Relaxed structures: P63/mmc BN(0001) on C2/m CuNbO3(111)

11 cells of BN(0001) on 1 of CuNbO3(111), with [5-4-10] along [1-10]; the film is strained by +3.9% and −4.9% in the plane and +0.5% along its normal. The learned potential PET-MAD placed the film on the substrate, for up to three pairs of terminations. DFT then relaxed up to 6 Å on each side of the interface, with the rest of the substrate held and the rest of the film rigid, and the same atoms of each slab alone.

The interface (66 B, 20 Cu, 66 N, 20 Nb and 60 O atoms), relaxed in r2SCAN+rVV10:
232
Lattice="6.34 0 0 0.8934 9.2919 0 0 0 53.76" pbc="T T F"
O 4.559 3.545 6.643
Cu 3.932 1.814 6.865
O 3.234 0.114 6.972
O 4.5 6.445 7.428
O 1.113 2.2 7.7
Cu 0.08 0.676 7.986
Nb 4.584 4.644 8.06
Nb 4.365 8.187 8.265
O 6.407 8.328 8.27
O 2.859 4.432 8.733
O 6.723 5.428 8.699
Nb 1.175 3.442 9.021
O 2.573 7.586 9.002
O 5.49 3.42 9.328
Cu 4.577 1.809 9.47
Nb 0.885 7.074 9.584
O 3.542 0.282 9.76
O 5.135 7.152 10.177
Cu 0.633 1.023 10.64
O 1.583 2.577 10.554
O 6.993 8.726 10.939
Cu 4.411 5.689 10.989
O 1.291 6.315 11.412
Nb 4.935 8.79 11.507
O 3.682 4.148 11.554
O 3.228 8.268 12.062
O 4.208 1.215 12.224
Cu 0.52 4.763 12.166
O 6.165 3.129 12.729
Nb 4.133 3.055 12.892
Nb 1.489 7.841 12.855
O 5.797 7.767 13.018
O 0.521 0.389 13.523
Cu 5.102 6.132 13.582
O 2.394 2.627 13.685
Nb 0.689 2.106 14.223
O 4.297 4.584 14.233
O 1.962 6.927 14.327
O 4.978 2.16 14.807
Cu 1.174 5.388 14.835
Cu 4.27 0.594 15.441
O 0.466 3.823 15.469
O 4.375 8.347 15.95
O 1.147 1.399 16.043
Nb 4.755 3.876 16.053
O 3.05 3.355 16.591
Cu 1.236 9.142 16.695
O 4.923 5.594 16.753
O 6.881 7.508 17.258
Nb 1.311 2.927 17.384
Nb 4.848 7.434 17.421
O 5.619 2.853 17.547
Cu 4.924 1.219 18.11
O 1.236 4.767 18.052
O 3.109 7.006 18.214
Nb 1.404 6.485 18.752
O 5.012 8.962 18.762
O 1.784 2.014 18.856
O 5.694 6.538 19.336
Cu 0.996 0.475 19.364
Cu 4.985 4.973 19.97
O 1.181 8.201 19.998
O 4.197 3.434 20.478
O 1.862 5.777 20.572
Nb 5.47 8.255 20.582
O 3.765 7.734 21.12
Cu 1.057 4.229 21.224
O 4.745 0.68 21.282
O 0.362 2.595 21.787
Nb 4.67 2.52 21.95
Nb 2.026 7.306 21.913
O 6.334 7.232 22.076
Cu 5.639 5.598 22.639
O 1.951 9.146 22.581
O 2.931 2.093 22.743
O 2.491 6.198 23.231
Nb 1.219 1.569 23.295
O 4.871 4.046 23.389
Cu 1.764 4.667 23.818
O 5.5 1.628 23.868
Cu 4.638 0.042 24.224
O 4.543 7.802 24.285
O 1.029 3.205 24.63
O 1.687 0.763 25.037
Nb 5.261 3.267 25.223
Cu 1.562 8.514 25.311
O 0.672 6.884 25.372
O 3.566 2.771 25.791
Nb 5.011 6.908 25.787
O 5.802 4.906 26.094
O 3.338 5.887 26.056
O 6.068 2.013 26.538
Nb 1.775 2.173 26.524
Nb 1.581 5.669 26.661
Cu 5.226 0.34 26.855
O 5.099 8.098 27.152
O 1.639 3.894 27.38
O 2.034 0.923 27.775
Cu 2.194 8.533 27.913
O 1.535 6.813 28.028
B 3.564 0.562 30.535
N 4.071 1.949 30.462
B 5.457 2.253 30.488
B 3.23 3.097 30.538
N 5.967 3.639 30.493
N 3.737 4.485 30.491
B 5.124 4.787 30.471
N 5.636 6.174 30.468
B 4.792 7.321 30.499
N 5.3 8.708 30.471
N 6.299 1.105 30.559
B 1.343 1.408 30.646
B 1.009 3.94 30.611
B 2.896 5.629 30.601
B 0.675 6.474 30.612
N 3.409 7.018 30.598
B 6.681 9.01 30.576
N 2.186 0.258 30.696
N 1.85 2.792 30.651
N 1.514 5.325 30.684
N 1.18 7.866 30.705
B 2.568 8.164 30.697
N 3.598 0.643 33.839
B 4.105 2.03 33.837
N 5.488 2.333 33.835
N 3.264 3.177 33.841
B 5.997 3.719 33.842
B 3.772 4.564 33.839
N 5.156 4.866 33.828
B 5.663 6.253 33.84
N 4.822 7.401 33.832
B 5.331 8.787 33.84
B 2.214 0.343 33.856
B 6.328 1.185 33.853
N 1.371 1.489 33.865
B 1.88 2.875 33.857
N 1.04 4.023 33.863
B 1.548 5.41 33.859
N 2.932 5.712 33.854
N 0.706 6.557 33.861
B 3.438 7.098 33.85
B 1.216 7.942 33.861
N 2.6 8.248 33.866
N 6.715 9.089 33.85
N 2.149 0.232 37.104
B 3.532 0.535 37.104
N 6.265 1.077 37.104
B 1.308 1.38 37.104
N 4.04 1.922 37.104
B 5.424 2.225 37.104
N 1.816 2.766 37.104
B 3.2 3.07 37.104
N 5.932 3.611 37.104
B 0.976 3.914 37.104
N 3.708 4.456 37.104
B 5.091 4.759 37.104
N 1.484 5.3 37.104
B 2.867 5.604 37.104
N 5.599 6.145 37.104
B 0.643 6.448 37.104
N 3.375 6.99 37.104
B 4.758 7.293 37.104
N 1.151 7.835 37.104
B 2.534 8.138 37.104
N 5.266 8.679 37.104
B 6.65 8.983 37.104
B 2.151 0.239 40.354
N 3.534 0.542 40.354
B 6.266 1.084 40.354
N 1.31 1.387 40.354
B 4.042 1.928 40.354
N 5.426 2.232 40.354
B 1.818 2.773 40.354
N 3.201 3.076 40.354
B 5.934 3.618 40.354
N 0.977 3.921 40.354
B 3.71 4.463 40.354
N 5.093 4.766 40.354
B 1.485 5.307 40.354
N 2.869 5.611 40.354
B 5.601 6.152 40.354
N 0.645 6.455 40.354
B 3.377 6.997 40.354
N 4.76 7.3 40.354
B 1.153 7.841 40.354
N 2.536 8.145 40.354
B 5.268 8.686 40.354
N 6.652 8.989 40.354
N 2.138 0.197 43.696
B 3.522 0.5 43.694
N 6.253 1.042 43.696
B 1.297 1.344 43.694
N 4.029 1.886 43.696
B 5.413 2.189 43.694
N 1.805 2.731 43.696
B 3.189 3.034 43.694
N 5.921 3.576 43.696
B 0.965 3.878 43.694
N 3.696 4.42 43.696
B 5.08 4.723 43.694
N 1.472 5.265 43.696
B 2.856 5.568 43.694
N 5.588 6.11 43.696
B 0.632 6.413 43.694
N 3.364 6.955 43.696
B 4.748 7.257 43.694
N 1.139 7.799 43.696
B 2.523 8.102 43.694
N 5.255 8.644 43.696
B 6.639 8.947 43.694
B 2.178 0.248 47.036
N 3.561 0.551 47.036
B 6.293 1.093 47.036
N 1.336 1.396 47.036
B 4.069 1.938 47.036
N 5.452 2.241 47.036
B 1.845 2.783 47.036
N 3.228 3.086 47.036
B 5.961 3.627 47.036
N 1.004 3.93 47.036
B 3.736 4.472 47.036
N 5.119 4.775 47.036
B 1.512 5.317 47.036
N 2.895 5.62 47.036
B 5.628 6.161 47.036
N 0.671 6.464 47.036
B 3.404 7.006 47.036
N 4.787 7.309 47.036
B 1.179 7.851 47.036
N 2.562 8.154 47.036
B 5.295 8.696 47.036
N 6.678 8.998 47.036

The strained slab of P63/mmc BN(0001) alone (66 B and 66 N atoms), relaxed in r2SCAN+rVV10:
132
Lattice="6.34 0 0 0.8934 9.2919 0 0 0 30.24" pbc="T T F"
N 2.176 0.236 6.814
B 3.559 0.538 6.812
N 6.291 1.08 6.813
B 1.335 1.383 6.812
N 4.067 1.925 6.813
B 5.451 2.228 6.812
N 1.843 2.77 6.813
B 3.226 3.072 6.812
N 5.958 3.615 6.813
B 1.002 3.917 6.812
N 3.734 4.459 6.813
B 5.118 4.762 6.812
N 1.51 5.304 6.813
B 2.894 5.607 6.812
N 5.626 6.149 6.813
B 0.669 6.451 6.812
N 3.402 6.994 6.813
B 4.785 7.296 6.812
N 1.177 7.838 6.814
B 2.561 8.141 6.812
N 5.293 8.683 6.813
B 6.677 8.985 6.812
B 2.203 0.325 10.155
N 3.586 0.628 10.154
B 6.318 1.17 10.155
N 1.362 1.473 10.154
B 4.094 2.014 10.155
N 5.478 2.318 10.154
B 1.87 2.859 10.155
N 3.253 3.162 10.154
B 5.986 3.704 10.155
N 1.029 4.007 10.154
B 3.761 4.548 10.155
N 5.145 4.852 10.154
B 1.537 5.394 10.155
N 2.921 5.697 10.154
B 5.653 6.238 10.155
N 0.696 6.542 10.154
B 3.429 7.083 10.155
N 4.812 7.386 10.154
B 1.205 7.928 10.155
N 2.588 8.231 10.154
B 5.32 8.772 10.155
N 6.704 9.076 10.154
N 2.187 0.314 13.495
B 3.57 0.617 13.495
N 6.303 1.158 13.495
B 1.346 1.462 13.495
N 4.078 2.003 13.495
B 5.462 2.306 13.495
N 1.854 2.848 13.495
B 3.238 3.151 13.495
N 5.97 3.693 13.495
B 1.014 3.996 13.495
N 3.746 4.537 13.495
B 5.129 4.84 13.495
N 1.522 5.382 13.495
B 2.905 5.685 13.495
N 5.637 6.227 13.495
B 0.681 6.53 13.495
N 3.413 7.072 13.495
B 4.796 7.375 13.495
N 1.189 7.916 13.495
B 2.572 8.219 13.495
N 5.304 8.761 13.495
B 6.688 9.064 13.495
B 2.189 0.32 16.745
N 3.572 0.624 16.746
B 6.304 1.165 16.745
N 1.348 1.468 16.746
B 4.08 2.01 16.745
N 5.464 2.313 16.746
B 1.856 2.854 16.745
N 3.239 3.158 16.746
B 5.972 3.699 16.745
N 1.015 4.003 16.746
B 3.748 4.544 16.745
N 5.131 4.847 16.746
B 1.523 5.389 16.745
N 2.907 5.692 16.746
B 5.639 6.233 16.745
N 0.683 6.537 16.746
B 3.415 7.078 16.745
N 4.798 7.381 16.746
B 1.191 7.923 16.745
N 2.574 8.226 16.746
B 5.306 8.768 16.745
N 6.69 9.071 16.746
N 2.176 0.279 20.087
B 3.56 0.581 20.086
N 6.291 1.123 20.087
B 1.335 1.426 20.086
N 4.067 1.968 20.087
B 5.451 2.271 20.086
N 1.843 2.813 20.087
B 3.227 3.115 20.086
N 5.959 3.657 20.087
B 1.003 3.96 20.086
N 3.734 4.502 20.087
B 5.118 4.805 20.086
N 1.51 5.347 20.087
B 2.894 5.649 20.086
N 5.626 6.191 20.087
B 0.67 6.494 20.086
N 3.402 7.036 20.087
B 4.786 7.339 20.086
N 1.177 7.881 20.087
B 2.562 8.184 20.086
N 5.293 8.726 20.087
B 6.677 9.028 20.086
B 2.216 0.33 23.428
N 3.599 0.633 23.428
B 6.331 1.175 23.428
N 1.374 1.478 23.428
B 4.107 2.019 23.428
N 5.49 2.322 23.428
B 1.883 2.864 23.428
N 3.266 3.167 23.428
B 5.999 3.709 23.428
N 1.042 4.012 23.428
B 3.774 4.554 23.428
N 5.157 4.856 23.428
B 1.55 5.398 23.428
N 2.933 5.701 23.428
B 5.666 6.243 23.428
N 0.709 6.546 23.428
B 3.442 7.088 23.428
N 4.825 7.391 23.428
B 1.218 7.932 23.428
N 2.6 8.235 23.428
B 5.333 8.777 23.428
N 6.716 9.08 23.428

The interface (66 B, 20 Cu, 66 N, 20 Nb and 60 O atoms), relaxed in r2SCAN+rVV10:
232
Lattice="6.34 0 0 0.8934 9.2919 0 0 0 53.76" pbc="T T F"
O 5.66 4.133 6.515
O 3.829 9.128 6.945
Cu 2.796 1.651 7.007
O 0.477 1.802 7.144
O 2.577 3.535 7.183
Nb 4.269 4.399 7.565
Cu 6.034 0.292 7.717
O 4.056 6.224 7.652
Nb 0.761 3.301 8.189
O 6.207 7.968 8.171
Nb 4.217 8.075 8.345
O 0.87 5.302 8.745
O 5.12 3.512 9.015
O 2.461 7.681 9.152
Cu 4.403 1.8 9.281
Nb 0.821 6.929 9.631
O 3.535 0.218 9.73
O 1.274 2.568 9.752
Cu 0.493 1.014 10.331
O 5.134 7.044 10.256
O 6.952 8.748 10.93
Cu 4.398 5.527 10.951
O 3.581 3.999 11.451
O 1.298 6.307 11.469
Nb 4.955 8.783 11.522
O 3.228 8.268 12.051
O 4.208 1.215 12.213
Cu 0.52 4.763 12.154
O 6.165 3.129 12.717
Nb 1.489 7.841 12.844
Nb 4.133 3.055 12.88
O 5.797 7.767 13.007
O 0.521 0.389 13.511
Cu 5.102 6.132 13.57
O 2.394 2.627 13.673
Nb 0.689 2.106 14.211
O 4.297 4.584 14.222
O 1.962 6.927 14.315
O 4.978 2.16 14.795
Cu 1.174 5.388 14.823
Cu 4.27 0.594 15.429
O 0.466 3.823 15.457
O 4.375 8.347 15.938
O 1.147 1.399 16.031
Nb 4.755 3.876 16.042
O 3.05 3.355 16.579
O 4.923 5.594 16.742
Cu 1.236 9.142 16.683
O 6.881 7.508 17.246
Nb 1.311 2.927 17.373
Nb 4.848 7.434 17.409
O 5.619 2.853 17.535
O 1.236 4.767 18.04
Cu 4.924 1.219 18.099
O 3.109 7.006 18.202
Nb 1.404 6.485 18.74
O 1.784 2.014 18.844
O 5.012 8.962 18.75
O 5.694 6.538 19.324
Cu 0.996 0.475 19.352
Cu 4.985 4.973 19.958
O 1.181 8.201 19.986
O 4.197 3.434 20.467
O 1.862 5.777 20.56
Nb 5.47 8.255 20.571
O 3.765 7.734 21.108
Cu 1.057 4.229 21.212
O 4.745 0.68 21.27
O 0.362 2.595 21.775
Nb 4.67 2.52 21.938
Nb 2.026 7.306 21.901
O 6.334 7.232 22.064
Cu 5.639 5.598 22.628
O 1.951 9.146 22.569
O 2.931 2.093 22.731
Nb 1.205 1.575 23.264
O 4.865 4.055 23.316
O 2.578 6.33 23.302
Cu 1.745 4.82 23.835
O 5.534 1.607 23.851
Cu 4.813 0.028 24.462
O 1.019 3.303 24.552
O 1.697 0.823 25.043
O 4.928 7.761 24.986
Nb 5.306 3.407 25.154
Cu 1.742 8.522 25.512
O 3.661 2.674 25.619
O 1.089 6.772 25.686
O 5.263 5.041 26.024
Nb 1.897 2.281 26.43
O 6.243 2.344 26.61
Nb 5.467 7.047 26.555
Cu 5.527 0.709 27.042
O 2.064 4.097 27.18
Nb 1.936 5.936 27.176
O 3.63 6.771 27.526
O 5.561 8.55 27.652
O 2.257 1.155 27.767
Cu 3.354 8.625 27.793
O 6.836 6.265 28.164
B 2.154 0.839 30.638
N 3.538 1.134 30.625
B 4.045 2.521 30.633
N 3.204 3.67 30.593
B 3.715 5.054 30.622
N 2.864 6.202 30.587
B 3.383 7.589 30.624
N 2.537 8.737 30.623
B 6.269 1.679 30.727
N 1.312 1.983 30.703
N 5.427 2.826 30.702
B 1.82 3.369 30.68
B 5.936 4.212 30.734
N 5.095 5.361 30.711
N 4.765 7.891 30.668
B 5.273 9.28 30.684
N 5.762 0.292 30.759
N 0.98 4.516 30.762
B 1.483 5.904 30.751
B 5.61 6.747 30.753
B 1.153 8.434 30.757
N 6.991 7.053 30.873
N 4.009 2.44 33.947
N 3.675 4.974 33.946
N 3.343 7.508 33.946
B 5.725 0.209 33.973
N 2.118 0.75 33.953
B 3.501 1.053 33.95
N 6.234 1.595 33.976
B 1.277 1.897 33.965
B 5.392 2.743 33.965
N 1.784 3.284 33.964
B 3.168 3.587 33.951
N 5.9 4.129 33.973
B 0.943 4.432 33.973
B 5.059 5.277 33.963
N 1.451 5.818 33.978
B 2.834 6.121 33.958
N 5.567 6.663 33.973
B 6.951 6.966 33.977
B 4.727 7.811 33.957
N 1.119 8.353 33.983
B 2.502 8.656 33.963
N 5.235 9.197 33.957
B 4.406 0.011 37.225
N 5.789 0.314 37.225
B 2.181 0.855 37.225
N 3.565 1.158 37.225
B 6.297 1.7 37.225
N 1.341 2.003 37.225
B 4.073 2.545 37.225
N 5.456 2.848 37.225
B 1.849 3.389 37.225
N 3.232 3.693 37.225
B 5.964 4.234 37.225
N 1.008 4.537 37.225
B 3.74 5.079 37.225
N 5.124 5.382 37.225
B 1.516 5.923 37.225
N 2.899 6.227 37.225
B 5.632 6.768 37.225
N 7.015 7.071 37.225
B 3.407 7.613 37.225
N 4.791 7.916 37.225
B 1.183 8.458 37.225
N 2.567 8.761 37.225
N 4.404 0.004 40.476
B 5.787 0.307 40.475
N 2.179 0.849 40.476
B 3.563 1.152 40.475
N 6.295 1.693 40.476
B 1.339 1.996 40.475
N 4.071 2.538 40.476
B 5.455 2.841 40.475
N 1.847 3.383 40.476
B 3.23 3.686 40.475
N 5.963 4.227 40.476
B 1.006 4.531 40.475
N 3.738 5.072 40.476
B 5.122 5.375 40.475
N 1.514 5.917 40.476
B 2.898 6.22 40.475
N 5.63 6.761 40.476
B 7.013 7.065 40.475
N 3.406 7.606 40.476
B 4.789 7.909 40.475
N 1.182 8.451 40.476
B 2.565 8.754 40.475
B 4.416 0.046 43.816
N 5.8 0.349 43.817
B 2.192 0.891 43.816
N 3.576 1.194 43.817
B 6.308 1.736 43.816
N 1.352 2.038 43.817
B 4.084 2.58 43.816
N 5.468 2.883 43.817
B 1.859 3.425 43.816
N 3.243 3.728 43.817
B 5.975 4.27 43.816
N 1.019 4.573 43.817
B 3.751 5.115 43.816
N 5.135 5.417 43.817
B 1.527 5.959 43.816
N 2.911 6.262 43.817
B 5.642 6.804 43.816
N 0.686 7.107 43.817
B 3.418 7.649 43.816
N 4.802 7.951 43.817
B 1.194 8.493 43.816
N 2.578 8.796 43.817
B 5.76 0.297 47.158
N 2.153 0.839 47.158
B 3.536 1.142 47.158
N 6.269 1.684 47.158
B 1.312 1.987 47.158
N 4.045 2.529 47.158
B 5.428 2.832 47.158
N 1.82 3.373 47.158
B 3.203 3.676 47.158
N 5.936 4.218 47.158
B 0.979 4.521 47.158
N 3.712 5.063 47.158
B 5.095 5.366 47.158
N 1.488 5.908 47.158
B 2.871 6.21 47.158
N 5.603 6.752 47.158
B 6.986 7.055 47.158
N 3.379 7.597 47.158
B 4.762 7.9 47.158
N 1.155 8.442 47.158
B 2.538 8.745 47.158
N 5.271 9.287 47.158
